Relaxed surfaces of NdMgNi4H4 (Pmn21)

Miller indices refer to the conventional cell with roughly a = 5.1 Å, b = 5.5 Å, c = 7.3 Å. A slab's termination, or an adsorbate's site, needn't be the most stable one. Unless it was free, the lattice is the bulk crystal's, which may come from another functional.

A (110) slab with O added as an adsorbate (48 H, 12 Mg, 12 Nd, 48 Ni and 1 O atoms, net moment 0.6 μB), relaxed in r2SCAN with the first 60 atoms held:
121
Lattice="7.3184 0 0 0 14.8341 0 0 0 26.8336" pbc="T T F"
H 1.923 2.681 6.634
H 1.923 10.098 6.634
H 3.82 4.342 6.65
H 3.82 11.759 6.65
Mg 1.847 4.627 7.021
H 5.914 5.22 7.034
Mg 1.847 12.044 7.021
H 5.914 12.637 7.034
H 1.297 0.57 7.097
H 1.297 7.987 7.097
Ni 4.385 5.349 7.709
Ni 4.385 12.766 7.709
Ni 1.003 2.09 7.773
Ni 6.52 3.935 7.807
Ni 2.519 7.269 7.845
Ni 1.003 9.507 7.773
Ni 6.52 11.352 7.807
Ni 2.519 14.686 7.845
Nd 3.795 2.439 8.174
Nd 3.795 9.856 8.174
H 5.555 0.897 8.462
H 5.555 8.314 8.462
Nd 7.22 6.627 8.613
Nd 7.22 14.044 8.613
Ni 4.523 7.229 9.29
Ni 4.523 14.646 9.29
Ni 6.49 1.987 9.358
Ni 2.744 5.526 9.395
Ni 6.49 9.404 9.358
Ni 2.744 12.943 9.395
Ni 0.802 3.766 9.503
Ni 0.802 11.183 9.503
H 2.448 3.927 9.6
H 2.448 11.345 9.6
Mg 5.242 4.439 10.117
Mg 5.242 11.856 10.117
H 3.732 0.933 10.205
H 3.732 8.35 10.205
H 1.813 6.527 10.286
H 1.813 13.944 10.286
Mg 1.674 1.25 10.416
H 5.555 6.633 10.422
Mg 1.674 8.667 10.416
H 5.555 14.051 10.422
H 0.07 4.842 10.469
H 0.07 12.259 10.469
H 6.046 1.729 10.911
H 6.046 9.146 10.911
Ni 4.463 1.982 11.206
Ni 2.792 3.726 11.178
Ni 4.463 9.399 11.206
Ni 2.792 11.143 11.178
Ni 6.471 0.221 11.369
Ni 6.471 7.638 11.369
Ni 0.88 5.905 11.453
Ni 0.88 13.322 11.453
Nd 3.672 6.562 12.033
Nd 3.672 13.979 12.033
H 1.888 4.791 12.097
H 1.888 12.208 12.097
H 5.548 4.894 12.225
Nd 0.013 3.127 12.292
Nd 0.023 10.533 12.323
H 5.548 12.297 12.271
Ni 4.546 3.772 12.863
Ni 4.546 11.177 12.923
Ni 2.805 2.054 12.952
Ni 2.811 9.463 12.98
Ni 0.806 0.292 13.112
Ni 6.435 5.962 13.154
Ni 0.768 7.713 13.15
Ni 6.464 13.378 13.165
H 2.386 0.545 13.396
H 2.358 7.958 13.41
H 3.675 4.793 13.822
Mg 5.327 1.039 13.892
H 1.886 3.064 13.899
Mg 5.292 8.46 13.893
H 1.936 10.482 13.942
H 3.759 12.27 13.905
H 5.472 3.158 14.034
H 0.074 1.356 14.1
H 5.481 10.578 14.113
Mg 1.558 5.248 14.209
H 0.083 8.778 14.173
Mg 1.652 12.631 14.214
H 6.084 5.763 14.733
H 6.091 13.171 14.748
Ni 4.413 5.864 14.759
Ni 2.849 0.334 14.945
Ni 6.384 4.167 14.927
Ni 6.491 11.597 14.935
Ni 4.468 13.367 14.864
Ni 0.854 2.477 15.034
Ni 2.804 7.679 14.961
Ni 0.941 9.898 15.092
Nd 3.547 3.072 15.711
H 1.881 1.39 15.85
H 1.954 8.805 15.88
Nd 3.628 10.529 16.008
Nd 0.12 14.663 16.097
Nd 0.164 7.277 16.163
H 5.522 8.736 16.186
Ni 4.68 0.257 16.55
Ni 6.185 2.461 16.504
Ni 2.84 5.716 16.516
Ni 4.607 7.436 16.482
Ni 2.82 13.325 16.507
Ni 0.701 4.336 16.624
Ni 0.818 11.869 16.631
Ni 6.454 10.086 16.707
H 4.93 1.771 17.233
H 2.222 4.448 17.298
Mg 5.512 5.05 17.315
H 2.286 12.097 17.396
Mg 5.483 12.628 17.536
H 0.162 5.358 17.681
H 5.555 7.02 17.676
O 5.026 10.796 17.706
H 0.125 12.861 17.663
H 5.595 14.572 17.72

A (110) slab (48 H, 12 Mg, 12 Nd and 48 Ni atoms), relaxed in r2SCAN with the first 60 atoms held:
120
Lattice="7.3184 0 0 0 14.8341 0 0 0 26.8336" pbc="T T F"
H 1.923 2.681 6.634
H 1.923 10.098 6.634
H 3.82 4.342 6.65
H 3.82 11.759 6.65
Mg 1.847 4.627 7.021
H 5.914 5.22 7.034
Mg 1.847 12.044 7.021
H 5.914 12.637 7.034
H 1.297 0.57 7.097
H 1.297 7.987 7.097
Ni 4.385 5.349 7.709
Ni 4.385 12.766 7.709
Ni 1.003 2.09 7.773
Ni 6.52 3.935 7.807
Ni 2.519 7.269 7.845
Ni 1.003 9.507 7.773
Ni 6.52 11.352 7.807
Ni 2.519 14.686 7.845
Nd 3.795 2.439 8.174
Nd 3.795 9.856 8.174
H 5.555 0.897 8.462
H 5.555 8.314 8.462
Nd 7.22 6.627 8.613
Nd 7.22 14.044 8.613
Ni 4.523 7.229 9.29
Ni 4.523 14.646 9.29
Ni 6.49 1.987 9.358
Ni 2.744 5.526 9.395
Ni 6.49 9.404 9.358
Ni 2.744 12.943 9.395
Ni 0.802 3.766 9.503
Ni 0.802 11.183 9.503
H 2.448 3.927 9.6
H 2.448 11.345 9.6
Mg 5.242 4.439 10.117
Mg 5.242 11.856 10.117
H 3.732 0.933 10.205
H 3.732 8.35 10.205
H 1.813 6.527 10.286
H 1.813 13.944 10.286
Mg 1.674 1.25 10.416
H 5.555 6.633 10.422
Mg 1.674 8.667 10.416
H 5.555 14.051 10.422
H 0.07 4.842 10.469
H 0.07 12.259 10.469
H 6.046 1.729 10.911
H 6.046 9.146 10.911
Ni 4.463 1.982 11.206
Ni 2.792 3.726 11.178
Ni 4.463 9.399 11.206
Ni 2.792 11.143 11.178
Ni 6.471 0.221 11.369
Ni 6.471 7.638 11.369
Ni 0.88 5.905 11.453
Ni 0.88 13.322 11.453
Nd 3.672 6.562 12.033
Nd 3.672 13.979 12.033
H 1.888 4.791 12.097
H 1.888 12.208 12.097
H 5.547 4.893 12.237
H 5.549 12.307 12.238
Nd 0.012 3.121 12.302
Nd 0.014 10.537 12.299
Ni 4.539 3.779 12.881
Ni 4.541 11.195 12.882
Ni 2.811 2.045 12.965
Ni 2.811 9.464 12.964
Ni 0.803 0.284 13.127
Ni 0.803 7.702 13.127
Ni 6.452 5.957 13.155
Ni 6.452 13.374 13.155
H 2.386 0.537 13.422
H 2.386 7.957 13.423
Mg 5.334 1.014 13.915
H 1.898 3.05 13.914
H 3.73 4.843 13.866
Mg 5.334 8.435 13.915
H 1.894 10.467 13.913
H 3.732 12.257 13.867
H 5.473 3.159 14.049
H 5.473 10.567 14.045
H 0.073 1.33 14.131
H 0.07 8.745 14.132
Mg 1.589 5.24 14.215
Mg 1.58 12.656 14.218
H 6.103 5.759 14.734
H 6.106 13.173 14.733
Ni 4.46 5.919 14.832
Ni 4.462 13.335 14.83
Ni 6.406 4.162 14.94
Ni 6.398 11.571 14.935
Ni 2.83 0.28 14.976
Ni 0.866 2.454 15.045
Ni 2.833 7.699 14.975
Ni 0.863 9.867 15.044
Nd 3.563 3.054 15.723
Nd 3.558 10.473 15.722
H 1.895 1.37 15.876
H 1.895 8.783 15.868
Nd 0.138 7.238 16.155
Nd 0.133 14.658 16.159
Ni 6.18 2.415 16.486
Ni 2.866 5.754 16.533
Ni 6.181 9.842 16.5
Ni 2.861 13.168 16.525
Ni 4.663 0.176 16.56
Ni 0.729 4.333 16.627
Ni 4.658 7.596 16.565
Ni 0.721 11.746 16.626
H 4.959 1.692 17.235
H 4.944 9.116 17.231
H 2.259 4.465 17.298
Mg 5.505 5.058 17.314
H 2.253 11.884 17.294
Mg 5.507 12.467 17.313
H 0.159 5.342 17.686
H 5.584 7.015 17.701
H 0.158 12.755 17.684
H 5.577 14.414 17.7

A (110) slab with O2H added as an adsorbate (49 H, 12 Mg, 12 Nd, 48 Ni and 2 O atoms, net moment 0.3 μB), relaxed in r2SCAN with the first 60 atoms held:
123
Lattice="7.3184 0 0 0 14.8341 0 0 0 26.8336" pbc="T T F"
H 1.923 2.681 6.634
H 1.923 10.098 6.634
H 3.82 4.342 6.65
H 3.82 11.759 6.65
Mg 1.847 4.627 7.021
H 5.914 5.22 7.034
Mg 1.847 12.044 7.021
H 5.914 12.637 7.034
H 1.297 0.57 7.097
H 1.297 7.987 7.097
Ni 4.385 5.349 7.709
Ni 4.385 12.766 7.709
Ni 1.003 2.09 7.773
Ni 6.52 3.935 7.807
Ni 2.519 7.269 7.845
Ni 1.003 9.507 7.773
Ni 6.52 11.352 7.807
Ni 2.519 14.686 7.845
Nd 3.795 2.439 8.174
Nd 3.795 9.856 8.174
H 5.555 0.897 8.462
H 5.555 8.314 8.462
Nd 7.22 6.627 8.613
Nd 7.22 14.044 8.613
Ni 4.523 7.229 9.29
Ni 4.523 14.646 9.29
Ni 6.49 1.987 9.358
Ni 2.744 5.526 9.395
Ni 6.49 9.404 9.358
Ni 2.744 12.943 9.395
Ni 0.802 3.766 9.503
Ni 0.802 11.183 9.503
H 2.448 3.927 9.6
H 2.448 11.345 9.6
Mg 5.242 4.439 10.117
Mg 5.242 11.856 10.117
H 3.732 0.933 10.205
H 3.732 8.35 10.205
H 1.813 6.527 10.286
H 1.813 13.944 10.286
Mg 1.674 1.25 10.416
H 5.555 6.633 10.422
Mg 1.674 8.667 10.416
H 5.555 14.051 10.422
H 0.07 4.842 10.469
H 0.07 12.259 10.469
H 6.046 1.729 10.911
H 6.046 9.146 10.911
Ni 4.463 1.982 11.206
Ni 2.792 3.726 11.178
Ni 4.463 9.399 11.206
Ni 2.792 11.143 11.178
Ni 6.471 0.221 11.369
Ni 6.471 7.638 11.369
Ni 0.88 5.905 11.453
Ni 0.88 13.322 11.453
Nd 3.672 6.562 12.033
Nd 3.672 13.979 12.033
H 1.888 4.791 12.097
H 1.888 12.208 12.097
H 5.551 4.896 12.232
Nd 0.012 3.126 12.291
Nd 0.003 10.535 12.308
H 5.541 12.305 12.26
Ni 4.541 3.779 12.867
Ni 4.526 11.193 12.903
Ni 2.802 2.054 12.95
Ni 2.817 9.461 12.964
Ni 0.801 0.283 13.113
Ni 0.802 7.707 13.123
Ni 6.448 5.965 13.156
Ni 6.451 13.368 13.172
H 2.38 0.544 13.386
H 2.383 7.956 13.426
H 3.709 4.828 13.837
Mg 5.331 1.03 13.901
H 1.881 3.054 13.897
H 1.989 10.476 13.949
H 3.743 12.268 13.9
H 5.47 3.155 14.032
Mg 5.314 8.46 13.958
H 0.069 1.337 14.107
H 0.119 8.77 14.119
H 5.433 10.568 14.088
Mg 1.573 5.252 14.205
Mg 1.62 12.617 14.197
H 6.097 5.76 14.734
H 6.081 13.136 14.75
Ni 4.443 5.892 14.801
Ni 2.844 0.32 14.932
Ni 6.394 4.157 14.921
Ni 4.458 13.349 14.876
Ni 0.851 2.455 15.031
Ni 2.841 7.707 14.978
Ni 0.934 9.914 15.028
Ni 6.397 11.548 14.961
Nd 3.541 3.069 15.698
H 1.876 1.375 15.846
H 1.931 8.81 15.86
Nd 3.586 10.517 15.984
Nd 0.126 14.619 16.101
Nd 0.162 7.242 16.164
Ni 6.248 9.654 16.362
Ni 4.669 0.254 16.518
Ni 6.179 2.436 16.485
Ni 2.866 5.736 16.518
Ni 4.658 7.513 16.546
Ni 2.73 13.301 16.461
Ni 0.724 4.321 16.61
Ni 0.71 11.787 16.608
H 4.913 1.765 17.212
H 5.13 8.91 17.211
H 2.243 4.457 17.287
Mg 5.525 5.008 17.305
H 2.149 12.071 17.334
Mg 5.46 12.618 17.573
H 0.17 5.323 17.676
H 5.552 6.917 17.687
H 0.066 12.757 17.681
H 5.616 14.573 17.662
O 4.479 11.008 18.158
H 3.187 12.345 18.747
O 4.091 12.145 19.069

A (110) slab with O2H added as an adsorbate (49 H, 12 Mg, 12 Nd, 48 Ni and 2 O atoms, net moment 0.2 μB), relaxed in r2SCAN with the first 60 atoms held:
123
Lattice="7.3184 0 0 0 14.8341 0 0 0 26.8336" pbc="T T F"
H 1.923 2.681 6.634
H 1.923 10.098 6.634
H 3.82 4.342 6.65
H 3.82 11.759 6.65
Mg 1.847 4.627 7.021
H 5.914 5.22 7.034
Mg 1.847 12.044 7.021
H 5.914 12.637 7.034
H 1.297 0.57 7.097
H 1.297 7.987 7.097
Ni 4.385 5.349 7.709
Ni 4.385 12.766 7.709
Ni 1.003 2.09 7.773
Ni 6.52 3.935 7.807
Ni 2.519 7.269 7.845
Ni 1.003 9.507 7.773
Ni 6.52 11.352 7.807
Ni 2.519 14.686 7.845
Nd 3.795 2.439 8.174
Nd 3.795 9.856 8.174
H 5.555 0.897 8.462
H 5.555 8.314 8.462
Nd 7.22 6.627 8.613
Nd 7.22 14.044 8.613
Ni 4.523 7.229 9.29
Ni 4.523 14.646 9.29
Ni 6.49 1.987 9.358
Ni 2.744 5.526 9.395
Ni 6.49 9.404 9.358
Ni 2.744 12.943 9.395
Ni 0.802 3.766 9.503
Ni 0.802 11.183 9.503
H 2.448 3.927 9.6
H 2.448 11.345 9.6
Mg 5.242 4.439 10.117
Mg 5.242 11.856 10.117
H 3.732 0.933 10.205
H 3.732 8.35 10.205
H 1.813 6.527 10.286
H 1.813 13.944 10.286
Mg 1.674 1.25 10.416
H 5.555 6.633 10.422
Mg 1.674 8.667 10.416
H 5.555 14.051 10.422
H 0.07 4.842 10.469
H 0.07 12.259 10.469
H 6.046 1.729 10.911
H 6.046 9.146 10.911
Ni 4.463 1.982 11.206
Ni 2.792 3.726 11.178
Ni 4.463 9.399 11.206
Ni 2.792 11.143 11.178
Ni 6.471 0.221 11.369
Ni 6.471 7.638 11.369
Ni 0.88 5.905 11.453
Ni 0.88 13.322 11.453
Nd 3.672 6.562 12.033
Nd 3.672 13.979 12.033
H 1.888 4.791 12.097
H 1.888 12.208 12.097
H 5.533 12.277 12.209
Nd 7.296 3.137 12.274
H 5.533 4.888 12.264
Nd 0.047 10.554 12.315
Ni 4.515 3.771 12.9
Ni 4.529 11.186 12.873
Ni 0.826 0.294 13.043
Ni 2.816 2.05 12.964
Ni 2.811 9.46 12.96
Ni 0.809 7.687 13.126
Ni 6.426 13.348 13.11
Ni 6.453 5.952 13.157
H 2.4 0.524 13.416
H 2.385 7.952 13.414
H 0.1 1.407 13.925
H 3.717 4.837 13.864
Mg 5.345 8.426 13.922
H 1.916 10.454 13.914
H 3.729 12.251 13.851
H 1.93 3.032 13.952
H 5.474 10.554 14.021
Mg 5.501 0.932 14.12
H 5.335 3.106 14.132
H 0.091 8.739 14.123
Mg 1.626 5.166 14.223
Mg 1.389 12.883 14.39
H 6.094 5.726 14.728
H 6.182 13.169 14.737
Ni 4.447 5.889 14.828
Ni 4.514 13.297 14.813
Ni 2.899 0.204 14.941
Ni 6.33 4.118 14.917
Ni 6.422 11.531 14.909
Ni 0.779 2.445 14.961
Ni 2.841 7.695 14.963
Ni 0.886 9.856 15.041
H 1.793 1.256 15.504
Nd 3.563 10.506 15.7
H 1.921 8.78 15.868
Nd 3.383 2.854 16.066
Nd 0.161 7.215 16.133
Ni 6.151 2.358 16.446
Ni 6.187 9.778 16.447
Ni 2.842 5.744 16.511
Ni 4.665 7.587 16.536
Ni 2.905 13.166 16.54
Ni 4.769 0.126 16.561
Ni 0.67 4.302 16.594
Ni 0.779 11.726 16.614
Mg 5.682 12.575 17.145
Nd 0.681 0.336 17.192
H 4.946 9.107 17.204
H 5.069 1.594 17.324
H 2.137 4.555 17.319
Mg 5.464 5.059 17.253
H 2.298 11.867 17.291
H 0.092 5.291 17.646
H 5.598 7.006 17.661
H 0.272 12.755 17.669
H 5.692 14.418 17.721
O 2.159 1.887 18.032
H 3.374 0.374 18.271
O 2.569 0.677 18.772

A (110) slab with O2H added as an adsorbate (49 H, 12 Mg, 12 Nd, 48 Ni and 2 O atoms, net moment 0.4 μB), relaxed in r2SCAN with the first 60 atoms held:
123
Lattice="7.3184 0 0 0 14.8341 0 0 0 26.8336" pbc="T T F"
H 1.923 2.681 6.634
H 1.923 10.098 6.634
H 3.82 4.342 6.65
H 3.82 11.759 6.65
Mg 1.847 4.627 7.021
H 5.914 5.22 7.034
Mg 1.847 12.044 7.021
H 5.914 12.637 7.034
H 1.297 0.57 7.097
H 1.297 7.987 7.097
Ni 4.385 5.349 7.709
Ni 4.385 12.766 7.709
Ni 1.003 2.09 7.773
Ni 6.52 3.935 7.807
Ni 2.519 7.269 7.845
Ni 1.003 9.507 7.773
Ni 6.52 11.352 7.807
Ni 2.519 14.686 7.845
Nd 3.795 2.439 8.174
Nd 3.795 9.856 8.174
H 5.555 0.897 8.462
H 5.555 8.314 8.462
Nd 7.22 6.627 8.613
Nd 7.22 14.044 8.613
Ni 4.523 7.229 9.29
Ni 4.523 14.646 9.29
Ni 6.49 1.987 9.358
Ni 2.744 5.526 9.395
Ni 6.49 9.404 9.358
Ni 2.744 12.943 9.395
Ni 0.802 3.766 9.503
Ni 0.802 11.183 9.503
H 2.448 3.927 9.6
H 2.448 11.345 9.6
Mg 5.242 4.439 10.117
Mg 5.242 11.856 10.117
H 3.732 0.933 10.205
H 3.732 8.35 10.205
H 1.813 6.527 10.286
H 1.813 13.944 10.286
Mg 1.674 1.25 10.416
H 5.555 6.633 10.422
Mg 1.674 8.667 10.416
H 5.555 14.051 10.422
H 0.07 4.842 10.469
H 0.07 12.259 10.469
H 6.046 1.729 10.911
H 6.046 9.146 10.911
Ni 4.463 1.982 11.206
Ni 2.792 3.726 11.178
Ni 4.463 9.399 11.206
Ni 2.792 11.143 11.178
Ni 6.471 0.221 11.369
Ni 6.471 7.638 11.369
Ni 0.88 5.905 11.453
Ni 0.88 13.322 11.453
Nd 3.672 6.562 12.033
Nd 3.672 13.979 12.033
H 1.888 4.791 12.097
H 1.888 12.208 12.097
H 5.518 4.843 12.203
H 5.559 12.331 12.226
Nd 0.052 3.137 12.333
Nd 7.309 10.547 12.282
Ni 4.522 3.772 12.899
Ni 2.802 9.478 12.937
Ni 4.548 11.213 12.854
Ni 2.821 2.04 12.983
Ni 0.818 7.726 13.017
Ni 0.816 0.268 13.12
Ni 6.411 5.915 13.091
Ni 6.46 13.364 13.175
H 2.392 0.528 13.44
H 2.385 7.959 13.378
H 3.736 12.281 13.831
Mg 5.343 1.012 13.938
H 3.715 4.838 13.894
H 1.851 10.469 13.901
H 1.941 3.027 13.951
H 5.478 3.141 14.039
H 0.168 8.825 13.962
H 5.496 10.519 14
H 0.093 1.294 14.119
Mg 5.61 8.241 14.104
Mg 1.569 12.656 14.209
Mg 1.351 5.523 14.366
H 6.118 5.72 14.707
H 6.138 13.103 14.759
Ni 4.49 13.316 14.836
Ni 4.462 5.916 14.871
Ni 2.807 7.684 14.909
Ni 2.859 0.257 14.988
Ni 0.905 2.385 15.04
Ni 6.417 4.101 14.966
Ni 0.842 9.839 15.028
Ni 6.394 11.496 14.969
H 1.938 8.827 15.64
Nd 3.602 10.494 15.589
Nd 3.608 3.113 15.751
H 1.961 1.344 15.881
Nd 0.157 14.645 16.17
Ni 6.22 2.284 16.439
H 6.195 7.984 16.402
Ni 0.899 4.269 16.502
Ni 4.567 7.783 16.457
Ni 6.242 9.613 16.501
Ni 2.859 13.099 16.512
Ni 4.682 0.131 16.572
H 1.096 5.859 16.598
Ni 2.751 5.911 16.558
Ni 0.765 11.634 16.636
Mg 5.85 5.539 17.093
H 4.989 1.649 17.241
H 2.349 4.49 17.322
H 4.813 9.21 17.302
H 2.285 11.761 17.281
Mg 5.56 12.395 17.283
Nd 1.083 8.016 17.564
H 0.231 12.693 17.651
H 5.598 14.331 17.7
O 6.956 6.486 18.504
H 5.748 8.012 18.668
O 6.503 7.701 19.225

A (110) slab (32 H, 8 Mg, 8 Nd and 32 Ni atoms), relaxed in RPBE:
80
Lattice="7.4386 0 0 0 15.0909 0 0 0 23.2591" pbc="T T F"
H 2.032 2.69 7.909
H 3.893 4.404 7.911
H 2.032 10.235 7.909
H 3.893 11.949 7.911
H 1.297 0.573 8.333
Mg 1.882 4.675 8.3
H 6.011 5.274 8.282
H 1.297 8.118 8.333
Mg 1.882 12.22 8.3
H 6.011 12.819 8.282
Ni 1.06 2.103 9.036
Ni 4.474 5.426 8.98
Ni 1.06 9.649 9.036
Ni 4.474 12.972 8.98
Ni 6.648 4.01 9.098
Ni 2.53 7.388 9.112
Ni 6.648 11.555 9.098
Ni 2.53 14.933 9.112
Nd 3.889 2.531 9.491
Nd 3.889 10.076 9.491
H 5.634 0.908 9.723
H 5.634 8.454 9.723
Nd 7.309 6.729 9.852
Nd 7.309 14.274 9.852
Ni 6.609 2.003 10.641
Ni 4.573 7.361 10.575
Ni 6.609 9.549 10.641
Ni 4.573 14.907 10.575
Ni 2.8 5.599 10.692
Ni 2.8 13.144 10.692
Ni 0.877 3.793 10.822
Ni 0.877 11.338 10.822
H 2.536 3.966 10.992
H 2.536 11.511 10.992
H 3.776 0.938 11.495
H 1.831 6.628 11.518
H 3.776 8.484 11.495
H 1.831 14.174 11.518
Mg 5.39 4.532 11.556
Mg 5.39 12.077 11.556
Mg 1.67 1.27 11.703
H 5.55 6.719 11.741
Mg 1.67 8.816 11.703
H 5.55 14.265 11.741
H 0.057 4.863 11.764
H 0.057 12.409 11.764
H 6.255 1.836 12.267
H 6.255 9.381 12.267
Ni 4.596 2.009 12.437
Ni 4.596 9.555 12.437
Ni 6.519 0.203 12.567
Ni 2.89 3.798 12.618
Ni 6.519 7.749 12.567
Ni 2.89 11.344 12.618
Ni 0.853 5.986 12.684
Ni 0.853 13.531 12.684
Nd 3.59 6.618 13.407
Nd 3.59 14.164 13.407
H 1.915 4.894 13.536
H 1.915 12.439 13.536
Nd 0.17 3.271 13.768
Nd 0.17 10.816 13.768
Ni 6.249 5.959 14.147
Ni 6.249 13.505 14.147
Ni 2.928 1.792 14.161
Ni 4.779 3.699 14.223
Ni 2.928 9.338 14.161
Ni 4.779 11.244 14.223
Ni 0.755 0.376 14.279
Ni 0.755 7.921 14.279
H 5.016 5.229 14.926
H 5.016 12.775 14.926
H 2.292 0.528 14.977
Mg 5.601 1.127 14.959
H 2.292 8.073 14.977
Mg 5.601 8.672 14.959
H 0.174 1.398 15.348
H 0.174 8.944 15.348
H 5.751 3.112 15.351
H 5.751 10.657 15.351

A (110) slab with C added as an adsorbate (1 C, 32 H, 8 Mg, 8 Nd and 32 Ni atoms), relaxed in RPBE with the first 46 atoms held:
81
Lattice="7.4386 0 0 0 15.0909 0 0 0 23.2591" pbc="T T F"
H 2.032 2.69 6.659
H 3.893 4.404 6.661
H 2.032 10.235 6.659
H 3.893 11.949 6.661
H 6.011 5.274 7.032
H 6.011 12.819 7.032
H 1.297 0.573 7.083
Mg 1.882 4.675 7.05
H 1.297 8.118 7.083
Mg 1.882 12.22 7.05
Ni 4.474 5.426 7.73
Ni 4.474 12.972 7.73
Ni 1.06 2.103 7.786
Ni 6.648 4.01 7.848
Ni 1.06 9.649 7.786
Ni 6.648 11.555 7.848
Ni 2.53 7.388 7.862
Ni 2.53 14.933 7.862
Nd 3.889 2.531 8.241
Nd 3.889 10.076 8.241
H 5.634 0.908 8.473
H 5.634 8.454 8.473
Nd 7.309 6.729 8.602
Nd 7.309 14.274 8.602
Ni 4.573 7.361 9.325
Ni 4.573 14.907 9.325
Ni 6.609 2.003 9.391
Ni 2.8 5.599 9.442
Ni 6.609 9.549 9.391
Ni 2.8 13.144 9.442
Ni 0.877 3.793 9.572
Ni 0.877 11.338 9.572
H 2.536 3.966 9.742
H 2.536 11.511 9.742
H 3.776 0.938 10.245
H 3.776 8.484 10.245
Mg 5.39 4.532 10.306
H 1.831 6.628 10.268
Mg 5.39 12.077 10.306
H 1.831 14.174 10.268
Mg 1.67 1.27 10.453
H 0.057 4.863 10.514
H 5.55 6.719 10.491
Mg 1.67 8.816 10.453
H 0.057 12.409 10.514
H 5.55 14.265 10.491
H 6.268 1.843 11.021
H 6.258 9.411 11.014
Ni 4.576 1.973 11.229
Ni 4.602 9.564 11.19
Ni 6.478 0.216 11.326
Ni 6.535 7.783 11.312
Ni 2.887 11.341 11.358
Ni 0.805 13.557 11.437
Ni 2.894 3.821 11.495
Ni 0.856 6.018 11.452
Nd 3.565 14.061 12.149
Nd 3.656 6.734 12.183
H 1.921 4.968 12.311
H 1.868 12.43 12.258
Nd 0.205 3.266 12.497
Nd 0.152 10.834 12.51
C 3.914 2.837 12.768
Ni 2.94 9.405 12.917
Ni 6.201 13.499 12.893
Ni 2.756 1.506 13.043
Ni 5.063 4.157 13.025
Ni 0.82 8.022 12.996
Ni 4.775 11.247 12.991
Ni 0.596 0.349 13.116
Ni 6.414 6.18 13.102
Mg 5.455 1.126 13.683
H 4.996 12.763 13.712
H 2.325 8.151 13.758
Mg 5.62 8.726 13.764
H 2.075 0.296 13.901
H 6.264 4.759 13.957
H 5.243 6.824 14.045
H 7.375 1.453 14.129
H 0.2 8.991 14.091
H 5.754 10.676 14.127

A (110) slab with C added as an adsorbate (1 C, 32 H, 8 Mg, 8 Nd and 32 Ni atoms), relaxed in RPBE with the first 46 atoms held:
81
Lattice="7.4386 0 0 0 15.0909 0 0 0 23.2591" pbc="T T F"
H 2.032 2.69 6.659
H 3.893 4.404 6.661
H 2.032 10.235 6.659
H 3.893 11.949 6.661
H 6.011 5.274 7.032
H 6.011 12.819 7.032
H 1.297 0.573 7.083
Mg 1.882 4.675 7.05
H 1.297 8.118 7.083
Mg 1.882 12.22 7.05
Ni 4.474 5.426 7.73
Ni 4.474 12.972 7.73
Ni 1.06 2.103 7.786
Ni 6.648 4.01 7.848
Ni 1.06 9.649 7.786
Ni 6.648 11.555 7.848
Ni 2.53 7.388 7.862
Ni 2.53 14.933 7.862
Nd 3.889 2.531 8.241
Nd 3.889 10.076 8.241
H 5.634 0.908 8.473
H 5.634 8.454 8.473
Nd 7.309 6.729 8.602
Nd 7.309 14.274 8.602
Ni 4.573 7.361 9.325
Ni 4.573 14.907 9.325
Ni 6.609 2.003 9.391
Ni 2.8 5.599 9.442
Ni 6.609 9.549 9.391
Ni 2.8 13.144 9.442
Ni 0.877 3.793 9.572
Ni 0.877 11.338 9.572
H 2.536 3.966 9.742
H 2.536 11.511 9.742
H 3.776 0.938 10.245
H 3.776 8.484 10.245
Mg 5.39 4.532 10.306
H 1.831 6.628 10.268
Mg 5.39 12.077 10.306
H 1.831 14.174 10.268
Mg 1.67 1.27 10.453
H 0.057 4.863 10.514
H 5.55 6.719 10.491
Mg 1.67 8.816 10.453
H 0.057 12.409 10.514
H 5.55 14.265 10.491
H 6.256 1.864 11.037
H 6.334 9.399 11.064
Ni 4.577 2.008 11.194
Ni 4.66 9.522 11.182
Ni 6.469 0.244 11.319
Ni 6.55 7.742 11.306
Ni 2.929 11.315 11.3
Ni 2.881 3.805 11.368
Ni 0.873 5.972 11.429
Ni 0.866 13.505 11.362
Nd 3.614 6.593 12.146
Nd 3.507 14.105 12.225
H 1.919 4.897 12.303
Nd 0.158 3.29 12.529
Nd 0.306 10.885 12.659
Ni 2.881 1.796 12.886
Ni 6.262 5.95 12.883
Ni 2.931 9.384 12.941
H 3.067 11.128 12.949
Ni 4.769 3.693 12.981
Ni 0.805 7.912 13.016
Ni 4.804 11.305 12.96
Ni 6.324 13.521 13.067
Ni 0.777 0.236 13.196
C 0.693 13.489 13.2
Mg 5.568 1.108 13.701
H 5.037 5.224 13.681
H 2.362 8.063 13.689
Mg 5.658 8.677 13.665
H 4.989 12.812 13.719
H 2.324 0.566 13.791
H 5.785 10.633 14.03
H 0.155 1.414 14.079
H 5.738 3.084 14.101
H 0.216 8.918 14.104
